Relaxed structures from a DFT study of Rh on Al's site paired with one Al vacancy in RhAl (Pm-3m)

They can include metastable forms and reference structures, such as a clean host or a free molecule. Learned potentials proposed many of the starting structures, and made any amorphous part.

A periodic cell (Al52Rh55), relaxed in r2SCAN:
107
Lattice="8.9356 8.9356 0 8.9356 0 8.9356 8.9356 -8.9356 0" pbc="T T T"
Rh 5.963 -2.983 0.005
Rh 5.972 0.008 0.006
Rh 8.939 2.977 0.001
Rh 11.908 5.944 0.006
Al 4.472 -1.492 1.431
Rh 10.441 -7.46 1.474
Al 10.427 -4.522 1.487
Al 13.406 -4.466 1.488
Al 7.429 -4.449 1.471
Al 7.438 -1.486 1.475
Al 10.425 -1.491 1.488
Al 13.402 -1.486 1.49
Al 16.382 -1.49 1.488
Al 4.415 1.478 1.476
Al 7.429 1.475 1.473
Al 10.426 1.49 1.488
Al 13.407 1.491 1.488
Al 16.437 1.489 1.487
Al 7.45 4.466 1.488
Al 10.441 4.487 1.473
Al 13.402 4.478 1.475
Al 10.438 7.501 1.476
Rh 11.951 -5.919 3.014
Rh 8.938 -2.967 2.975
Rh 11.917 -2.962 2.968
Rh 14.89 -2.974 2.968
Rh 5.966 -0.001 2.984
Rh 8.939 0.004 2.974
Rh 11.914 0.001 2.966
Rh 14.879 -0.001 2.968
Rh 17.835 -0.035 3.014
Rh 5.968 2.978 2.976
Rh 8.939 2.977 2.975
Rh 11.912 2.977 2.974
Rh 14.883 2.978 2.975
Rh 17.839 3.012 3.01
Rh 8.937 5.948 2.976
Rh 11.917 5.95 2.984
Rh 14.891 5.961 2.984
Rh 11.957 8.895 3.015
Al 19.363 1.489 4.411
Al 13.406 -7.445 4.467
Al 16.37 -4.454 4.48
Al 10.442 -4.449 4.484
Al 13.408 -4.449 4.484
Al 7.452 -1.485 4.461
Al 10.438 -1.486 4.476
Al 13.4 -1.485 4.522
Al 16.365 -1.492 4.484
Al 19.361 -1.49 4.467
Al 7.45 1.491 4.464
Al 10.441 1.475 4.485
Al 13.402 1.478 4.476
Al 16.365 1.474 4.484
Al 10.425 4.466 4.464
Al 13.401 4.464 4.461
Al 16.379 4.473 4.47
Al 13.41 7.441 4.47
Rh 14.9 -2.984 5.949
Rh 8.93 -0.001 5.948
Rh 11.908 0.008 5.941
Rh 8.937 2.979 5.946
Rh 11.917 2.986 5.948
Rh 14.89 -5.966 5.959
Rh 11.908 -2.983 5.951
Rh 17.882 -2.974 5.959
Rh 5.956 0 5.957
Rh 14.898 0.008 5.951
Rh 17.881 -0.001 5.971
Rh 20.851 0.001 5.967
Rh 14.891 2.986 5.958
Rh 17.874 2.978 5.966
Rh 20.853 2.97 5.971
Rh 11.916 5.96 5.958
Rh 14.892 5.959 5.957
Rh 17.865 5.961 5.958
Al 16.382 -7.445 7.444
Al 19.361 -4.466 7.444
Al 13.4 -4.412 7.449
Al 16.365 -4.449 7.441
Al 10.482 -1.492 7.441
Al 16.328 -1.485 7.449
Al 19.359 -1.486 7.447
Al 22.336 -1.485 7.448
Al 13.408 1.433 7.441
Al 16.373 1.478 7.447
Al 19.361 1.491 7.443
Al 22.337 1.493 7.447
Al 13.41 4.473 7.439
Al 16.388 4.464 7.448
Al 19.374 4.478 7.447
Al 16.379 7.441 7.439
Al 10.437 1.479 7.498
Rh 17.835 -5.919 8.899
Rh 17.881 -2.963 8.932
Rh 20.851 -2.966 8.934
Rh 11.954 -0.038 8.895
Rh 17.883 0.001 8.935
Rh 20.85 0.001 8.935
Rh 23.818 0.001 8.934
Rh 11.957 3.018 8.892
Rh 14.901 2.986 8.932
Rh 20.85 2.968 8.935
Rh 23.814 2.97 8.932
Rh 14.892 5.96 8.933
Rh 17.866 5.95 8.932
Rh 17.834 8.895 8.893

A periodic cell (Al52Rh55), relaxed in r2SCAN:
107
Lattice="8.9356 8.9356 0 8.9356 0 8.9356 8.9356 -8.9356 0" pbc="T T T"
Rh 8.946 -2.962 0.005
Rh 11.915 -2.964 0.003
Rh 14.892 -2.976 0.001
Rh 8.946 0.001 0.005
Rh 11.913 0.003 0.003
Rh 14.88 0.001 0.003
Rh 5.967 2.987 0.002
Rh 8.939 2.977 0.002
Rh 11.914 2.97 0.005
Rh 14.878 2.97 0.005
Rh 8.929 5.949 0.002
Rh 10.438 -7.458 1.488
Al 7.434 -4.454 1.488
Al 10.425 -4.523 1.488
Al 13.406 -4.467 1.488
Al 7.39 -1.484 1.488
Al 10.423 -1.49 1.488
Al 13.402 -1.486 1.488
Al 16.383 -1.491 1.488
Al 4.416 1.431 1.488
Al 7.431 1.478 1.488
Al 10.424 1.492 1.488
Al 13.406 1.493 1.488
Al 16.438 1.49 1.488
Al 7.45 4.466 1.488
Al 10.438 4.485 1.488
Al 13.4 4.526 1.488
Al 10.484 7.5 1.488
Rh 11.957 -5.914 3.009
Rh 5.962 -2.982 2.979
Rh 8.946 -2.962 2.971
Rh 11.915 -2.964 2.974
Rh 14.892 -2.976 2.975
Rh 5.972 0.012 2.984
Rh 8.946 0.002 2.971
Rh 11.913 0.003 2.973
Rh 14.88 0.001 2.974
Rh 17.83 -0.041 3.009
Rh 5.967 2.987 2.974
Rh 8.939 2.977 2.974
Rh 11.914 2.97 2.971
Rh 14.878 2.97 2.971
Rh 17.836 3.016 3.012
Rh 8.929 5.949 2.974
Rh 11.904 5.944 2.984
Rh 11.946 8.905 3.024
Al 7.438 -1.484 4.45
Al 7.434 1.476 4.449
Al 19.378 1.474 4.393
Al 10.44 4.481 4.449
Al 13.4 4.478 4.45
Al 13.413 7.438 4.418
Al 13.406 -7.457 4.458
Al 10.426 -4.466 4.467
Al 13.409 -4.462 4.473
Al 16.387 -4.471 4.464
Al 10.424 -1.486 4.464
Al 13.4 -1.484 4.465
Al 16.378 -1.494 4.473
Al 19.373 -1.49 4.458
Al 10.425 1.491 4.47
Al 13.402 1.492 4.464
Al 16.382 1.49 4.467
Al 16.361 4.491 4.453
Rh 11.916 -2.975 5.947
Rh 14.89 -2.974 5.948
Rh 8.938 0.003 5.945
Rh 11.917 -0.001 5.937
Rh 14.891 0 5.947
Rh 8.938 2.978 5.945
Rh 11.913 2.978 5.945
Rh 14.893 -5.957 5.957
Rh 8.937 -2.977 5.955
Rh 17.873 -2.977 5.957
Rh 20.852 -2.975 5.965
Rh 17.873 0.003 5.967
Rh 20.852 -0.001 5.975
Rh 23.826 0 5.965
Rh 14.893 2.979 5.955
Rh 17.873 2.978 5.966
Rh 20.849 2.978 5.967
Rh 14.89 5.961 5.963
Al 16.382 -7.445 7.445
Al 19.361 -4.466 7.445
Al 19.36 -1.486 7.447
Al 22.336 -1.484 7.446
Al 19.36 1.491 7.442
Al 22.337 1.492 7.447
Al 13.409 4.474 7.438
Al 16.387 4.465 7.447
Al 16.378 7.442 7.439
Al 13.4 -4.458 7.462
Al 16.361 -4.445 7.459
Al 10.437 -1.49 7.454
Al 13.413 -1.497 7.494
Al 16.374 -1.484 7.462
Al 10.442 1.474 7.519
Al 13.406 1.479 7.454
Al 16.37 1.476 7.462
Al 19.376 4.481 7.462
Rh 17.836 -5.92 8.899
Rh 14.898 -2.982 8.932
Rh 11.946 -0.03 8.888
Rh 14.908 0.012 8.928
Rh 11.957 3.022 8.903
Rh 20.84 5.944 8.928
Rh 17.83 8.895 8.903

A periodic cell (Al52Rh55), relaxed in r2SCAN:
107
Lattice="8.9356 8.9356 0 8.9356 0 8.9356 8.9356 -8.9356 0" pbc="T T T"
Rh 5.954 -2.986 0.003
Rh 8.938 -2.969 0.001
Rh 11.916 -2.964 0.005
Rh 14.89 -2.971 0.003
Rh 8.947 0.006 0.005
Rh 11.912 0.004 0.003
Rh 14.875 0.003 0.002
Rh 8.947 2.973 0.005
Rh 11.911 2.975 0.003
Rh 14.875 2.976 0.002
Rh 8.938 5.948 0.001
Rh 11.916 5.942 0.005
Rh 10.453 -7.446 1.488
Al 7.443 -4.465 1.488
Al 10.436 -4.54 1.488
Al 13.41 -4.523 1.488
Al 7.44 -1.476 1.488
Al 10.425 -1.494 1.488
Al 13.4 -1.49 1.488
Al 16.378 -1.491 1.488
Al 4.474 -1.434 1.488
Al 7.392 1.489 1.488
Al 10.422 1.489 1.488
Al 13.403 1.489 1.488
Al 16.429 1.489 1.488
Al 7.44 4.455 1.488
Al 10.425 4.472 1.488
Al 13.4 4.469 1.488
Al 10.436 7.518 1.488
Rh 11.952 -5.93 3.005
Rh 8.938 -2.969 2.976
Rh 11.916 -2.964 2.972
Rh 14.89 -2.971 2.974
Rh 5.978 -0.008 2.986
Rh 8.947 0.005 2.972
Rh 11.912 0.004 2.974
Rh 14.875 0.003 2.975
Rh 17.821 -0.03 3.008
Rh 5.978 2.987 2.986
Rh 8.947 2.973 2.972
Rh 11.912 2.975 2.974
Rh 14.875 2.976 2.975
Rh 17.821 3.009 3.008
Rh 8.939 5.948 2.976
Rh 11.916 5.943 2.972
Rh 14.89 5.95 2.974
Rh 11.952 8.909 3.005
Al 13.41 -7.446 4.412
Al 10.444 -4.487 4.447
Al 19.38 -1.469 4.447
Al 19.371 1.489 4.395
Al 13.408 -4.474 4.461
Al 16.374 -4.485 4.45
Al 7.438 -1.472 4.45
Al 10.425 -1.488 4.466
Al 13.399 -1.487 4.465
Al 16.377 -1.495 4.473
Al 7.44 1.489 4.454
Al 10.425 1.489 4.471
Al 13.4 1.489 4.468
Al 16.378 1.489 4.469
Al 10.425 4.467 4.466
Al 13.399 4.465 4.465
Al 16.377 4.474 4.473
Al 13.408 7.452 4.461
Rh 8.938 0.002 5.947
Rh 11.916 0.006 5.942
Rh 14.89 0.004 5.949
Rh 8.939 2.977 5.947
Rh 11.916 2.973 5.942
Rh 14.89 2.974 5.949
Rh 14.89 -5.961 5.964
Rh 8.939 -2.978 5.956
Rh 11.913 -2.978 5.956
Rh 14.892 -2.978 5.956
Rh 17.875 -2.978 5.956
Rh 17.874 0.002 5.966
Rh 20.852 0.006 5.971
Rh 23.825 0.004 5.964
Rh 17.874 2.977 5.966
Rh 20.852 2.973 5.971
Rh 11.913 5.957 5.956
Rh 14.892 5.957 5.956
Al 16.378 -7.446 7.443
Al 13.399 -4.47 7.448
Al 16.377 -4.461 7.439
Al 19.361 -1.488 7.447
Al 22.334 -1.487 7.448
Al 19.36 1.489 7.441
Al 22.335 1.489 7.445
Al 19.361 4.467 7.447
Al 16.377 7.44 7.439
Al 19.38 -4.487 7.465
Al 10.444 -1.469 7.465
Al 13.408 -1.483 7.452
Al 16.374 -1.472 7.463
Al 10.436 1.489 7.518
Al 13.41 1.489 7.501
Al 16.376 1.489 7.458
Al 13.408 4.462 7.452
Al 16.374 4.451 7.463
Rh 17.821 -5.927 8.905
Rh 11.952 -0.027 8.908
Rh 14.913 -0.008 8.927
Rh 11.952 3.006 8.908
Rh 14.913 2.987 8.927
Rh 17.821 8.905 8.905

A periodic cell (Al52Rh55), relaxed in r2SCAN:
107
Lattice="8.9356 8.9356 0 8.9356 0 8.9356 8.9356 -8.9356 0" pbc="T T T"
Rh 8.944 -2.969 0.003
Rh 11.921 -2.945 0.001
Rh 8.969 0.008 0.001
Rh 11.915 0.001 0.015
Rh 14.861 -0.005 0.001
Rh 11.908 2.947 0.001
Rh 8.935 2.981 0.002
Rh 14.885 2.972 0.003
Rh 5.959 5.957 0.002
Rh 10.685 -7.705 1.273
Rh 4.209 -1.228 1.273
Al 4.319 1.341 1.405
Al 10.575 7.597 1.405
Al 7.447 -4.467 1.478
Al 10.433 -4.51 1.486
Al 13.409 -4.469 1.495
Al 7.403 -1.481 1.486
Al 10.428 -1.486 1.485
Al 13.4 -1.484 1.49
Al 16.385 -1.492 1.495
Al 7.445 1.495 1.495
Al 10.43 1.486 1.49
Al 13.402 1.488 1.485
Al 16.427 1.483 1.486
Al 7.447 4.469 1.49
Al 10.421 4.471 1.495
Al 13.397 4.513 1.486
Rh 8.95 -5.969 2.957
Rh 11.943 -5.944 2.988
Rh 5.944 -2.964 2.958
Rh 8.944 -2.969 2.963
Rh 11.915 -2.967 2.978
Rh 14.888 -2.972 2.976
Rh 5.969 0.029 2.988
Rh 8.946 0.002 2.978
Rh 11.915 0.001 2.967
Rh 14.883 0.001 2.978
Rh 17.86 -0.026 2.988
Rh 5.96 2.982 2.969
Rh 8.941 2.975 2.976
Rh 11.914 2.97 2.978
Rh 14.886 2.972 2.963
Rh 11.887 5.947 2.988
Rh 8.934 5.956 2.969
Rh 20.85 0.001 3.22
Al 10.432 -4.472 4.447
Al 7.442 -1.482 4.447
Al 16.388 1.484 4.447
Al 19.343 1.509 4.445
Al 13.398 4.475 4.447
Al 16.383 4.469 4.417
Al 13.422 7.43 4.445
Al 13.418 -7.431 4.486
Al 13.402 -4.465 4.466
Al 16.383 -4.467 4.465
Al 10.428 -1.485 4.467
Al 13.4 -1.484 4.478
Al 16.381 -1.486 4.466
Al 19.347 -1.502 4.486
Al 7.449 1.488 4.466
Al 10.43 1.486 4.477
Al 13.401 1.488 4.467
Al 10.428 4.467 4.466
Rh 8.933 -2.98 5.943
Rh 14.896 2.983 5.943
Rh 14.899 -8.933 5.966
Rh 14.895 -5.954 5.962
Rh 11.916 -5.95 5.966
Rh 11.913 -2.967 5.955
Rh 14.885 -2.969 5.955
Rh 17.87 -2.979 5.961
Rh 20.849 -2.983 5.966
Rh 8.946 0 5.955
Rh 11.915 0.001 5.951
Rh 14.883 0.003 5.955
Rh 17.866 0 5.966
Rh 20.851 0.001 6.029
Rh 8.945 2.971 5.955
Rh 11.916 2.97 5.955
Rh 17.872 2.98 5.952
Rh 14.893 5.958 5.952
Al 16.385 -7.443 7.45
Al 13.406 -4.465 7.45
Al 19.359 -4.469 7.45
Al 16.381 -1.49 7.45
Al 16.394 1.507 7.431
Al 13.421 4.48 7.431
Al 16.383 4.469 7.447
Al 19.345 4.458 7.431
Al 16.371 7.431 7.431
Al 16.383 -4.467 7.462
Al 10.451 -1.463 7.477
Al 19.364 -1.485 7.458
Al 22.336 -1.485 7.451
Al 13.379 1.465 7.477
Al 19.365 1.487 7.451
Al 22.337 1.488 7.458
Al 13.321 -1.405 7.591
Al 10.509 1.407 7.591
Rh 17.872 -5.956 8.917
Rh 20.9 -5.847 8.896
Rh 14.893 -2.977 8.917
Rh 26.698 -0.049 8.896
Rh 15.003 0.051 8.896
Rh 14.896 2.982 8.933
Rh 20.801 5.849 8.896
Rh 17.87 5.956 8.933
